Relaxed point defects in ZnFOH (Pnma)

Each is one defect in a periodic cell, named by the atoms that it adds and removes. Nearby atoms may have rearranged, and its site needn't be the most stable one. Unless it was free, the lattice is the bulk crystal's, which may come from another functional.

O in place of one Zn atom (F32H32O33Zn31, charge +1, atomic moments summing to 0.9 μB), loosely relaxed in r2SCAN+rVV10:
128
Lattice="0 6.2301 9.1623 0 6.2301 -9.1623 -10.2831 6.2301 0" pbc="T T T"
F -7.181 10.092 -8.232
O -9.743 11.689 -8.157
F -2.094 7.005 -7.904
O -4.609 8.583 -7.9
H -9.432 11.699 -7.228
Zn -3.85 10.137 -6.842
H -1.039 7.011 -6.558
F -8.245 11.48 -5.969
O -5.7 10.113 -5.906
O -0.809 7.009 -5.606
F -3.184 8.576 -5.611
H -5.953 10.13 -4.967
Zn -8.896 10.088 -4.779
Zn -1.45 5.459 -4.603
Zn -1.459 8.551 -4.582
H -4.386 8.576 -4.224
H -4.248 11.685 -4.201
O -9.174 13.232 -4.1
F -7.204 7.016 -3.596
O -9.699 8.653 -3.618
F -7.231 10.171 -3.582
O -9.72 12.07 -3.466
F -6.874 13.249 -3.516
O -9.717 14.397 -3.466
F -1.984 3.984 -3.288
O -4.617 5.458 -3.277
F -2.075 7.002 -3.286
O -4.614 8.578 -3.278
F -1.983 10.038 -3.28
O -4.486 11.674 -3.256
H -9.415 8.651 -2.684
H -9.17 11.952 -2.596
H -9.164 14.516 -2.597
Zn -6.475 8.581 -2.363
Zn -6.363 11.705 -2.359
Zn -3.799 3.934 -2.214
Zn -3.866 7.023 -2.222
Zn -3.805 10.105 -2.212
H -0.828 3.904 -1.902
H -0.889 7.007 -1.874
H -0.826 10.112 -1.903
F -8.306 11.752 -1.44
F -8.306 14.73 -1.439
O -5.72 7.015 -1.315
F -8.254 8.592 -1.306
O -5.7 10.14 -1.32
O -5.589 13.239 -1.243
O -0.549 3.912 -0.969
F -3.113 5.468 -0.99
F -3.113 8.564 -0.991
O -0.544 10.105 -0.971
F -3.053 11.652 -0.995
O -0.598 7.01 -0.946
H -5.989 7.014 -0.378
H -5.987 10.146 -0.387
H -5.858 13.238 -0.308
Zn -8.971 7.008 -0.062
Zn -8.984 10.11 -0.055
Zn -8.994 13.243 -0.054
Zn -8.98 16.373 -0.056
Zn -1.302 2.335 0.074
Zn -1.333 5.45 0.102
Zn -1.336 8.571 0.096
Zn -1.295 11.673 0.07
H -4.343 11.66 0.323
H -4.341 14.818 0.326
H -4.352 5.478 0.369
H -4.359 8.538 0.365
F -7.188 10.155 0.931
F -7.198 13.241 0.941
F -7.196 7.009 0.978
O -9.745 8.555 1.004
O -9.719 11.675 0.974
O -9.72 14.805 0.974
F -2.032 3.897 1.331
O -4.611 5.463 1.308
F -2.056 7.012 1.336
O -4.619 8.552 1.304
F -2.038 10.12 1.329
O -4.612 11.663 1.259
H -9.436 8.543 1.933
H -9.418 11.7 1.901
H -9.418 14.777 1.9
Zn -6.488 5.458 2.234
Zn -6.493 8.561 2.239
Zn -6.475 11.677 2.182
Zn -6.476 14.803 2.186
Zn -3.865 10.103 2.31
Zn -3.881 13.236 2.288
Zn -3.857 7.012 2.381
H -0.753 3.817 2.705
H -0.812 7.006 2.686
H -0.757 10.182 2.697
F -8.252 8.75 3.194
F -8.251 11.75 3.238
O -5.712 13.239 3.23
F -8.249 14.718 3.239
O -5.71 7.01 3.275
O -5.704 10.137 3.255
F -3.19 11.659 3.548
F -3.071 5.437 3.588
O -0.549 7.007 3.624
F -3.079 8.583 3.585
O -0.534 10.168 3.648
O -0.53 3.831 3.655
H -6.026 7.009 4.205
H -5.954 10.122 4.196
H -5.973 13.239 4.168
Zn -8.892 10.146 4.387
Zn -8.983 13.235 4.547
Zn -1.294 5.433 4.652
Zn -1.311 8.573 4.655
H -4.388 11.683 4.939
H -4.253 8.575 4.963
O -9.693 11.586 5.545
F -7.227 10.082 5.584
F -1.98 7.005 5.886
O -4.484 8.594 5.909
H -9.411 11.591 6.48
Zn -6.356 8.548 6.819
Zn -6.482 11.684 6.799
Zn -3.757 7.022 6.962
H -0.79 7.007 7.245
O -5.697 10.122 7.845
F -8.254 11.659 7.858
O -0.535 7.009 8.184
F -3.057 8.605 8.17
H -5.983 10.113 8.778

O in place of one H atom (F32H31O33Zn32, charge +1, atomic moments summing to 1.8 μB), loosely relaxed in r2SCAN+rVV10:
128
Lattice="0 6.2301 9.1623 0 6.2301 -9.1623 -10.2831 6.2301 0" pbc="T T T"
F -7.195 10.111 -8.151
O -9.734 11.674 -8.193
F -2.04 7.007 -7.871
O -4.591 8.562 -7.86
H -9.465 11.659 -7.257
Zn -3.822 7.003 -6.815
Zn -3.824 10.116 -6.808
H -0.788 7.007 -6.545
O -5.69 10.112 -5.872
F -8.251 11.657 -5.881
O -0.523 7.008 -5.607
F -3.09 8.573 -5.581
H -5.876 7.007 -4.933
H -5.952 10.101 -4.934
Zn -8.96 10.111 -4.651
Zn -8.95 13.235 -4.661
Zn -1.303 5.481 -4.554
Zn -1.315 8.528 -4.551
H -4.353 8.581 -4.197
H -4.356 11.692 -4.218
O -9.786 8.531 -3.592
F -7.204 10.098 -3.575
O -9.739 11.669 -3.621
F -7.188 13.242 -3.604
O -9.745 14.8 -3.623
F -7.094 7.009 -3.528
O -4.606 5.458 -3.261
F -2.033 7.003 -3.303
O -4.601 8.564 -3.257
O -4.59 11.686 -3.274
F -2.069 3.987 -3.242
F -2.072 10.025 -3.238
H -9.484 11.679 -2.681
H -9.487 14.793 -2.683
H -9.541 8.565 -2.647
Zn -6.475 11.692 -2.372
Zn -6.429 8.577 -2.297
Zn -3.859 3.906 -2.2
Zn -3.8 7.008 -2.222
Zn -3.86 10.13 -2.194
Zn -3.854 13.251 -2.21
H -0.837 3.924 -1.927
H -0.784 7.005 -1.931
H -0.84 10.09 -1.925
O -5.658 7.012 -1.261
F -8.252 8.545 -1.326
O -5.703 10.156 -1.282
F -8.243 11.677 -1.338
O -5.708 13.246 -1.312
F -8.244 14.801 -1.344
O -0.552 3.883 -0.999
F -3.105 5.427 -1.008
O -0.526 7.005 -0.992
F -3.107 8.594 -1.008
O -0.553 10.131 -0.998
F -3.086 11.707 -1.019
H -5.967 13.244 -0.373
H -5.956 3.857 -0.342
H -5.912 7.01 -0.322
H -5.957 10.167 -0.342
Zn -8.947 10.092 -0.125
Zn -8.941 13.239 -0.104
Zn -8.947 16.375 -0.126
Zn -1.316 5.442 0.038
Zn -8.968 7.011 -0.046
Zn -1.317 8.564 0.038
Zn -1.324 2.341 0.072
Zn -1.32 11.676 0.071
H -4.333 5.446 0.386
H -4.331 8.566 0.386
H -4.335 11.68 0.364
H -4.335 14.791 0.364
O -9.676 11.628 0.922
O -9.675 14.844 0.921
F -7.193 7.008 1.01
O -9.738 8.57 0.974
F -7.199 10.136 1.012
F -7.191 13.236 1.01
F -2.254 7.002 1.076
F -2.03 3.908 1.309
O -4.613 5.429 1.319
O -4.612 8.583 1.318
F -2.028 10.102 1.306
O -4.592 11.675 1.303
H -9.376 11.6 1.847
H -9.375 14.873 1.846
H -9.469 8.584 1.909
Zn -6.466 5.442 2.241
Zn -6.471 8.576 2.233
Zn -6.457 11.684 2.237
Zn -6.455 14.789 2.236
Zn -3.857 7.005 2.348
O -0.442 7.007 2.427
Zn -3.819 10.123 2.355
H -0.867 3.955 2.69
H -0.861 10.059 2.687
O -5.696 7.011 3.28
F -8.254 8.591 3.282
O -5.689 10.131 3.288
F -8.29 11.753 3.326
O -5.677 13.236 3.279
F -8.285 14.72 3.327
O -0.574 3.944 3.622
F -3.025 5.479 3.581
F -3.026 8.532 3.579
O -0.567 10.069 3.618
F -3.085 11.667 3.582
O -0.558 7.006 3.664
H -5.955 7.011 4.219
H -5.954 10.143 4.225
Zn -8.97 10.131 4.514
Zn -8.802 13.236 4.707
Zn -1.415 5.308 4.825
Zn -1.412 8.704 4.814
H -4.356 8.564 4.941
H -4.354 11.668 4.961
F -7.208 10.156 5.586
O -9.789 11.713 5.573
F -2.037 7.009 5.797
O -4.592 8.574 5.885
H -9.545 11.68 6.518
Zn -6.477 8.57 6.788
Zn -6.431 11.679 6.87
H -0.792 7.01 7.24
F -8.256 11.703 7.838
O -5.703 10.101 7.88
F -3.086 8.558 8.142
O -0.549 7.011 8.18

O in place of one H atom (F32H31O33Zn32, charge -1), loosely relaxed in r2SCAN+rVV10:
128
Lattice="0 6.2301 9.1623 0 6.2301 -9.1623 -10.2831 6.2301 0" pbc="T T T"
F -7.157 10.156 -8.153
O -9.717 11.693 -8.157
F -2.038 7.009 -7.854
O -4.597 8.568 -7.852
H -9.435 11.68 -7.225
Zn -3.834 7.008 -6.814
Zn -3.809 10.108 -6.782
H -0.797 7.006 -6.505
O -5.699 10.101 -5.872
F -8.192 11.684 -5.867
O -0.526 7.005 -5.57
F -3.082 8.53 -5.578
H -5.968 7.012 -4.953
H -5.968 10.104 -4.937
Zn -8.957 10.118 -4.658
Zn -8.947 13.232 -4.656
Zn -1.311 5.449 -4.521
Zn -1.305 8.561 -4.52
H -4.369 8.509 -4.232
H -4.342 11.685 -4.197
F -7.207 7.011 -3.564
O -9.734 8.557 -3.601
F -7.195 10.11 -3.589
O -9.727 11.676 -3.604
F -7.195 13.239 -3.569
O -9.724 14.79 -3.604
F -2.02 3.898 -3.284
O -4.619 5.478 -3.29
F -2.043 7.003 -3.293
O -4.612 8.533 -3.292
F -2.016 10.108 -3.282
O -4.623 11.69 -3.261
H -9.458 8.538 -2.667
H -9.48 11.678 -2.663
H -9.479 14.79 -2.662
Zn -6.435 8.55 -2.352
Zn -3.848 10.14 -2.282
Zn -6.471 11.683 -2.35
Zn -3.777 7.004 -2.16
Zn -3.844 13.237 -2.185
H -0.709 7.006 -1.978
H -0.825 3.911 -1.895
H -0.819 10.108 -1.894
O -5.648 7.007 -1.277
F -8.227 8.546 -1.292
O -5.713 10.121 -1.311
F -8.224 11.651 -1.301
O -5.708 13.241 -1.29
F -8.226 14.826 -1.294
F -3.08 5.283 -1.122
F -3.079 8.731 -1.125
O -0.54 3.901 -0.964
O -0.437 7.01 -1.046
O -0.536 10.121 -0.963
F -3.107 11.702 -0.969
H -5.975 3.908 -0.371
H -5.97 10.111 -0.372
H -5.96 13.24 -0.351
H -5.905 7.007 -0.339
Zn -8.947 10.105 -0.058
Zn -8.945 13.233 -0.079
Zn -8.948 7.015 -0.035
Zn -8.95 16.373 -0.044
Zn -1.323 2.349 0.072
Zn -1.291 5.496 0.098
Zn -1.293 8.526 0.093
Zn -1.314 11.675 0.072
H -4.26 5.455 0.429
F -2.567 7.007 0.44
H -4.261 8.556 0.428
H -4.316 11.664 0.379
H -4.318 14.809 0.377
O -9.7 11.664 0.95
F -7.145 7.013 1.026
O -9.721 8.561 1.003
F -7.156 10.098 1.008
F -7.18 13.241 0.995
O -9.701 14.806 0.951
F -2.026 3.879 1.311
F -2.024 10.138 1.309
O -4.596 11.674 1.313
O -4.513 5.464 1.369
O -4.514 8.549 1.367
H -9.437 8.572 1.934
H -9.558 11.731 1.907
H -9.561 14.739 1.909
Zn -6.472 11.68 2.224
Zn -6.473 14.81 2.221
Zn -6.355 5.496 2.272
Zn -6.358 8.539 2.27
Zn -3.47 7.007 2.354
O -1.43 7.003 2.372
Zn -3.807 10.131 2.381
H -0.809 3.921 2.665
H -0.807 10.095 2.662
O -5.57 7.015 3.32
F -8.196 8.557 3.294
O -5.698 10.155 3.292
F -8.261 11.71 3.283
O -5.707 13.243 3.272
F -8.259 14.767 3.284
O -0.531 3.891 3.598
O -0.529 10.124 3.595
F -3.086 11.714 3.585
F -3.154 5.296 3.729
O -0.693 7.005 3.673
F -3.156 8.717 3.729
H -5.869 7.013 4.245
H -5.967 10.148 4.227
Zn -8.961 10.121 4.504
Zn -8.996 13.237 4.504
Zn -1.344 5.426 4.686
Zn -1.346 8.586 4.676
H -4.374 11.732 4.932
H -4.345 8.558 4.967
F -7.198 10.137 5.571
O -9.731 11.683 5.564
O -4.626 8.553 5.902
F -2.068 7.007 5.962
H -9.456 11.704 6.498
Zn -6.477 8.572 6.811
Zn -6.448 11.698 6.81
Zn -3.855 10.105 6.885
H -0.831 7.011 7.273
O -5.718 10.13 7.852
F -8.23 11.705 7.877
O -0.54 7.013 8.203
F -3.11 8.546 8.192

O in place of one H atom (F32H31O33Zn32, charge -3), loosely relaxed in r2SCAN+rVV10:
128
Lattice="0 6.2301 9.1623 0 6.2301 -9.1623 -10.2831 6.2301 0" pbc="T T T"
O -9.7 11.652 -8.164
F -7.213 10.037 -8.093
O -4.608 8.492 -7.882
F -2.04 6.628 -7.797
H -9.492 11.685 -7.215
Zn -6.409 8.565 -6.862
Zn -6.492 11.661 -6.909
Zn -3.759 6.993 -6.79
H -0.872 7.065 -6.46
O -5.5 10.161 -5.941
F -8.239 11.731 -5.868
O -0.574 7.086 -5.53
F -3.196 8.469 -5.44
H -5.629 10.175 -4.98
H -5.954 6.995 -4.935
Zn -8.956 10.15 -4.637
Zn -8.986 13.291 -4.619
Zn -1.335 5.482 -4.514
Zn -1.365 8.652 -4.476
H -4.347 8.542 -4.237
H -4.203 11.885 -4.145
F -7.194 7.027 -3.574
F -7.159 10.227 -3.574
O -9.713 11.731 -3.584
O -9.717 8.671 -3.541
F -7.191 13.283 -3.546
O -9.735 14.816 -3.545
O -4.637 5.477 -3.3
F -2.057 7.008 -3.255
O -4.659 8.584 -3.311
O -4.594 11.724 -3.252
F -2.006 4.035 -3.21
F -2.044 10.019 -3.211
H -9.434 11.724 -2.652
H -9.471 8.672 -2.603
H -9.474 14.812 -2.609
Zn -6.478 8.619 -2.393
Zn -3.803 3.926 -2.257
Zn -3.812 10.155 -2.294
Zn -6.429 11.727 -2.336
Zn -3.851 7.049 -2.246
H -0.716 10.202 -1.992
H -0.813 6.83 -1.916
H -0.897 4.01 -1.809
O -5.719 7.051 -1.317
F -8.223 8.613 -1.311
O -5.681 10.151 -1.308
F -8.224 11.688 -1.279
O -5.668 13.276 -1.273
F -8.233 14.794 -1.209
F -3.145 5.498 -1.053
F -3.145 8.636 -1.079
O -0.546 6.917 -0.985
O -0.461 10.143 -1.048
F -3.083 11.72 -1.014
O -0.613 3.955 -0.876
H -5.894 3.943 -0.354
H -5.963 7.044 -0.374
H -5.937 10.133 -0.37
H -5.967 13.271 -0.345
Zn -8.914 6.964 -0.08
Zn -1.268 8.612 -0.109
Zn -1.244 2.26 -0.033
Zn -8.972 10.139 -0.039
Zn -1.288 11.63 0.02
Zn -8.993 13.222 -0.002
Zn -8.976 16.27 0.094
H -4.638 5.496 0.164
Zn -1.422 5.523 0.248
H -4.359 14.679 0.34
H -4.338 8.543 0.392
H -4.322 11.673 0.383
O -9.597 8.521 0.95
F -7.198 7.042 1.006
F -7.157 10.127 0.993
O -9.68 11.66 1.033
F -7.17 13.228 1.014
O -9.816 14.712 1.043
O -4.904 5.408 1.092
F -2.229 7.492 1.096
O -4.63 8.523 1.32
F -2.021 10.153 1.259
O -4.597 11.648 1.316
F -1.886 2.789 1.66
O -2.409 5.213 1.853
H -9.351 8.522 1.89
H -9.354 11.696 1.951
H -10.04 14.366 1.974
Zn -3.704 3.853 2.089
Zn -3.793 6.791 2.167
Zn -6.441 11.672 2.244
Zn -6.441 8.558 2.257
Zn -3.788 10.083 2.315
H -0.733 3.539 2.674
H -0.779 10.162 2.666
O -5.704 6.985 3.244
F -8.237 8.574 3.325
O -5.691 10.116 3.289
F -8.194 11.635 3.294
O -5.667 13.216 3.297
Zn -1.291 5.721 3.354
O -0.283 7.3 3.366
F -8.047 14.901 3.445
O -0.503 3.9 3.56
O -0.517 10.219 3.602
F -3.134 11.7 3.639
F -3.077 8.852 3.693
F -3.16 6.237 4.032
H -5.873 6.975 4.199
H -5.958 10.111 4.224
Zn -1.272 8.527 4.555
Zn -9.027 10.186 4.589
Zn -9.05 13.279 4.567
H -4.363 11.702 4.927
H -4.263 8.616 4.96
F -7.178 10.099 5.614
O -9.638 11.723 5.629
O -4.589 8.596 5.883
F -1.95 7.376 6.074
H -9.296 11.714 6.536
Zn -6.435 8.583 6.84
Zn -6.469 11.701 6.796
Zn -3.741 7.05 6.899
H -0.784 7.008 7.219
O -5.681 10.148 7.859
F -8.16 11.649 7.953
O -0.487 6.971 8.157
F -3.127 8.609 8.211

O in place of one H atom (F32H31O33Zn32, charge -2, atomic moments summing to 0.9 μB), loosely relaxed in r2SCAN+rVV10:
128
Lattice="0 6.2301 9.1623 0 6.2301 -9.1623 -10.2831 6.2301 0" pbc="T T T"
H -4.314 8.593 -8.782
F -7.188 10.114 -8.109
O -9.719 11.641 -8.144
F -2.048 6.646 -7.796
O -4.586 8.618 -7.847
H -9.492 11.691 -7.2
Zn -6.43 8.606 -6.874
Zn -3.767 7.081 -6.802
H -0.891 7.069 -6.447
O -5.608 10.205 -5.887
F -8.254 11.753 -5.861
O -0.601 7.101 -5.516
F -3.189 8.613 -5.467
H -5.945 7.058 -4.929
H -5.826 10.202 -4.939
Zn -8.969 10.144 -4.643
Zn -9 13.296 -4.614
Zn -1.337 5.483 -4.508
Zn -1.36 8.674 -4.448
H -4.337 8.587 -4.212
H -4.238 11.782 -4.178
F -7.175 7.029 -3.577
F -7.155 10.216 -3.575
O -9.727 11.721 -3.591
O -9.731 8.657 -3.55
F -7.197 13.294 -3.544
O -9.733 14.815 -3.527
F -2.039 3.984 -3.262
O -4.632 5.479 -3.286
F -2.066 7.005 -3.252
O -4.629 8.589 -3.28
O -4.573 11.729 -3.26
F -2.034 9.988 -3.148
H -9.44 11.717 -2.661
H -9.465 8.637 -2.617
H -9.474 14.808 -2.59
Zn -6.453 8.608 -2.383
Zn -3.811 3.921 -2.256
Zn -3.802 10.154 -2.255
Zn -6.42 11.73 -2.348
Zn -3.85 7.04 -2.228
H -0.803 3.879 -1.953
H -0.824 6.959 -1.952
H -0.752 10.117 -1.903
O -5.703 7.041 -1.297
F -8.2 8.573 -1.336
O -5.67 10.158 -1.306
F -8.215 11.702 -1.311
O -5.657 13.277 -1.281
F -8.231 14.796 -1.189
O -0.531 3.864 -1.014
F -3.133 5.471 -1.044
O -0.548 6.959 -1.017
F -3.149 8.582 -0.995
O -0.501 10.073 -0.958
F -3.097 11.704 -0.992
H -5.953 7.046 -0.356
H -5.91 10.153 -0.363
H -5.928 3.939 -0.346
H -5.932 13.271 -0.347
Zn -1.228 2.227 -0.079
Zn -8.919 6.922 -0.091
Zn -8.907 10.106 -0.106
Zn -1.308 5.436 -0.033
Zn -1.342 8.539 0.038
Zn -1.307 11.601 0.045
Zn -8.975 13.231 -0.008
Zn -8.996 16.246 0.126
H -4.456 5.558 0.339
H -4.378 8.634 0.373
H -4.335 11.736 0.389
O -9.576 8.506 0.898
F -7.18 7.036 1.012
F -7.156 10.173 0.992
O -9.641 11.626 0.963
F -7.165 13.28 1.017
O -9.846 14.679 1.071
F -2.253 7.229 1.222
O -4.727 5.549 1.272
O -4.682 8.674 1.297
F -2.067 10.094 1.305
O -4.613 11.744 1.322
F -1.81 2.804 1.635
O -2.164 4.879 1.594
H -9.351 8.495 1.844
H -9.302 11.64 1.879
H -10.036 14.322 2.007
Zn -3.786 3.973 2.278
Zn -6.484 5.499 2.27
Zn -3.925 7.111 2.335
Zn -6.517 8.644 2.251
Zn -6.447 11.738 2.262
Zn -3.82 10.187 2.358
H -0.591 3.46 2.694
H -0.799 10.144 2.672
Zn -1.211 5.678 3.171
O -5.759 7.094 3.297
F -8.279 8.597 3.314
O -5.694 10.171 3.305
F -8.209 11.655 3.277
O -5.652 13.28 3.305
O -0.298 7.279 3.353
F -8.083 14.898 3.425
O -0.468 3.893 3.563
F -3.133 8.669 3.603
O -0.556 10.193 3.613
F -3.14 11.723 3.631
F -3.199 5.763 3.707
H -5.985 7.101 4.243
H -5.96 10.168 4.24
Zn -1.274 8.505 4.559
Zn -9.019 10.201 4.63
Zn -9.049 13.27 4.563
H -4.372 11.721 4.938
H -4.314 8.613 4.959
F -7.173 10.106 5.616
O -9.63 11.737 5.651
O -4.604 8.603 5.89
F -2.017 7.279 5.959
H -9.272 11.725 6.552
Zn -6.466 11.706 6.811
Zn -3.755 7.048 6.91
Zn -6.444 8.594 6.855
H -0.772 6.906 7.185
O -5.673 10.155 7.878
F -8.162 11.628 7.961
O -0.503 6.915 8.129
F -3.1 8.604 8.197

Zn in place of one F atom (F31H32O32Zn33, charge +1), loosely relaxed in r2SCAN+rVV10:
128
Lattice="0 6.2301 9.1623 0 6.2301 -9.1623 -10.2831 6.2301 0" pbc="T T T"
F -7.231 10.104 -8.162
O -9.751 11.66 -8.197
F -2.065 6.987 -7.881
O -4.613 8.559 -7.877
H -9.489 11.647 -7.259
Zn -3.844 7.006 -6.822
Zn -3.845 10.112 -6.831
H -0.818 6.987 -6.537
O -5.702 10.125 -5.891
F -8.248 11.663 -5.881
O -0.549 7.003 -5.6
F -3.107 8.576 -5.591
H -5.955 10.116 -4.95
H -5.936 7.018 -4.944
Zn -8.971 13.223 -4.663
Zn -1.327 8.542 -4.561
Zn -8.969 10.13 -4.626
Zn -1.326 5.464 -4.538
H -4.377 8.587 -4.223
H -4.358 11.679 -4.238
F -7.148 7.002 -3.553
F -7.203 10.106 -3.577
O -9.751 11.68 -3.596
F -7.194 13.221 -3.609
O -9.755 14.787 -3.626
O -9.746 8.568 -3.542
F -2.06 3.918 -3.264
O -4.63 5.433 -3.303
F -2.066 7 -3.309
O -4.63 8.57 -3.283
F -2.079 10.03 -3.256
O -4.599 11.674 -3.296
H -9.493 11.691 -2.658
H -9.489 14.792 -2.689
H -9.48 8.625 -2.604
Zn -6.477 11.678 -2.37
Zn -3.859 6.998 -2.283
Zn -6.465 8.57 -2.299
Zn -3.87 10.118 -2.218
Zn -3.858 13.223 -2.231
H -0.782 3.859 -1.952
H -0.772 7.042 -1.996
H -0.859 10.072 -1.933
O -5.696 6.994 -1.294
F -8.257 8.569 -1.279
O -5.711 10.139 -1.288
F -8.258 11.662 -1.278
O -5.717 13.231 -1.322
F -8.254 14.793 -1.335
O -0.529 7.004 -1.051
O -0.553 3.883 -1.006
F -3.169 5.427 -1.049
F -3.122 8.541 -1.018
O -0.579 10.094 -1.001
F -3.098 11.678 -1.03
H -5.94 6.994 -0.352
H -5.97 10.162 -0.35
H -5.967 13.235 -0.381
Zn -1.412 5.427 -0.127
Zn -8.951 13.236 -0.111
Zn -8.984 16.355 -0.124
Zn -8.991 7.009 -0.049
Zn -1.365 8.55 0.016
Zn -9.007 10.136 -0.038
Zn -1.343 2.318 0.067
Zn -1.337 11.662 0.058
H -4.38 5.406 0.336
H -4.368 8.607 0.326
H -4.354 14.785 0.347
H -4.36 11.681 0.359
F -7.214 7.011 0.997
O -9.766 8.578 0.99
F -7.243 10.159 1.017
O -9.788 11.747 1.048
F -7.214 13.24 1.002
O -9.724 14.784 0.962
F -2.07 3.862 1.265
O -4.627 5.428 1.277
O -4.624 8.591 1.266
F -2.057 10.11 1.287
O -4.616 11.68 1.298
H -9.291 14.913 1.828
Zn -1.372 6.764 1.896
H -9.508 8.563 1.929
H -9.403 11.688 1.947
Zn -6.481 5.455 2.217
Zn -3.841 7.019 2.22
Zn -6.473 8.571 2.214
Zn -6.473 11.691 2.239
Zn -6.471 14.801 2.222
Zn -3.844 10.126 2.351
H -0.856 3.921 2.662
H -0.838 10.109 2.673
H -10.06 14.017 3.09
O -5.654 7.008 3.238
F -8.25 8.559 3.271
O -5.707 10.123 3.274
O -5.703 13.25 3.273
F -8.31 14.771 3.286
F -8.263 11.711 3.353
O -0.405 7.167 3.507
O -0.576 3.941 3.596
F -3.008 5.448 3.571
F -3.083 8.576 3.581
O -0.555 10.107 3.606
F -3.104 11.678 3.574
H -5.888 7.011 4.183
H -5.963 10.12 4.213
Zn -8.972 10.101 4.496
Zn -1.357 8.627 4.722
Zn -1.373 5.346 4.787
Zn -8.913 13.182 4.761
H -4.341 8.538 4.914
H -4.382 11.658 4.918
F -7.217 10.13 5.576
O -9.812 11.632 5.615
F -2.038 6.983 5.783
O -4.604 8.539 5.851
H -9.579 11.588 6.561
Zn -6.478 8.555 6.77
Zn -6.459 11.654 6.847
Zn -3.874 10.099 6.9
H -0.798 7.013 7.228
F -8.268 11.683 7.842
O -5.71 10.085 7.855
F -3.097 8.542 8.119
O -0.565 6.998 8.171
H -5.965 10.065 8.795

Zn in place of one F atom (F31H32O32Zn33, charge +3), loosely relaxed in r2SCAN+rVV10:
128
Lattice="0 6.2301 9.1623 0 6.2301 -9.1623 -10.2831 6.2301 0" pbc="T T T"
O -9.788 11.655 -8.163
F -7.212 10.081 -8.141
F -2.047 6.997 -7.88
O -4.587 8.584 -7.858
H -9.541 11.674 -7.221
Zn -6.499 11.635 -6.886
Zn -3.805 7.055 -6.817
Zn -3.797 10.115 -6.798
H -0.742 7.019 -6.529
O -5.645 10.115 -5.855
F -8.237 11.699 -5.885
O -0.495 7.039 -5.588
F -3.049 8.607 -5.585
F -3.054 5.586 -5.464
H -5.93 6.989 -4.946
H -5.936 10.121 -4.924
Zn -1.233 8.619 -4.579
Zn -8.903 10.14 -4.643
Zn -8.942 13.263 -4.608
Zn -1.203 5.468 -4.536
H -4.386 8.707 -4.298
H -4.405 11.632 -4.226
F -7.138 7.01 -3.598
O -9.667 8.586 -3.569
F -7.138 10.156 -3.586
O -9.673 11.685 -3.59
F -7.148 13.253 -3.579
O -9.701 14.839 -3.593
F -2.026 3.963 -3.263
F -1.838 7.049 -3.274
O -4.586 8.608 -3.348
F -2.048 10.142 -3.311
O -4.584 11.702 -3.278
O -4.599 5.436 -3.237
Zn -3.664 7.045 -2.702
H -9.417 11.672 -2.651
H -9.459 14.843 -2.651
H -9.418 8.583 -2.627
Zn -6.452 8.6 -2.411
Zn -6.434 11.695 -2.308
Zn -3.798 3.886 -2.168
Zn -3.81 10.145 -2.246
Zn -3.8 13.246 -2.215
H -0.732 3.828 -1.988
H -0.785 10.206 -1.988
H -0.871 6.981 -1.812
F -8.185 8.527 -1.262
O -5.633 10.101 -1.319
F -8.219 11.687 -1.261
O -5.651 13.25 -1.286
F -8.237 14.79 -1.254
O -5.832 7.022 -1.245
O -0.461 3.812 -1.052
F -3.056 5.596 -1.028
F -3.101 8.341 -1.041
O -0.529 10.192 -1.046
F -3.094 11.655 -0.993
O -0.609 6.988 -0.868
H -6.491 7.083 -0.514
H -5.876 10.083 -0.377
H -5.902 13.239 -0.345
Zn -1.228 8.665 -0.072
Zn -8.884 10.086 -0.071
Zn -8.961 16.363 -0.053
Zn -1.183 5.309 -0.028
Zn -4.344 6.821 -0.009
Zn -9.018 6.994 -0.036
Zn -1.332 11.71 0.045
Zn -8.908 13.23 -0.007
Zn -1.295 2.315 0.06
H -4.94 4.674 0.412
H -4.247 11.613 0.419
H -4.334 14.783 0.364
H -3.73 8.829 0.888
F -7.185 7.039 1.022
O -9.739 8.577 0.993
F -7.097 10.073 1
O -9.707 11.655 0.996
F -7.144 13.218 1.011
O -9.774 14.782 1.004
O -4.744 5.294 1.147
F -2.058 3.991 1.229
F -2.189 9.942 1.215
O -4.332 8.218 1.356
O -4.528 11.63 1.354
H -9.506 8.569 1.938
H -9.449 11.604 1.936
H -9.48 14.86 1.932
Zn -6.431 11.671 2.222
Zn -6.526 8.562 2.264
Zn -6.442 14.77 2.259
H -0.761 3.968 2.628
H -0.493 7.079 2.622
H -0.717 10.083 2.64
Zn -3.745 10.298 2.587
Zn -3.884 7.165 2.983
O -5.764 6.999 3.336
F -8.239 8.588 3.304
O -5.63 10.061 3.274
F -8.192 11.675 3.289
O -5.647 13.208 3.284
F -8.221 14.801 3.283
F -3.038 5.518 3.453
O -0.513 3.961 3.569
O -0.528 7.057 3.589
O -0.502 10.133 3.585
F -3.036 8.766 3.717
H -5.949 10.053 4.199
H -6.115 6.998 4.256
Zn -8.932 10.155 4.535
Zn -8.921 13.252 4.528
Zn -1.244 5.476 4.658
Zn -1.209 8.62 4.727
H -4.344 8.708 5.018
H -4.423 11.58 4.971
F -7.125 10.115 5.564
O -9.698 11.711 5.582
F -2.056 7.027 5.803
O -4.589 8.604 5.948
H -9.462 11.714 6.527
Zn -6.449 8.563 6.84
Zn -6.494 11.66 6.795
H -0.765 7.02 7.209
O -5.709 10.157 7.936
F -8.226 11.689 7.915
O -0.544 7.007 8.155
F -3.07 8.6 8.183
H -6.191 10.037 8.781
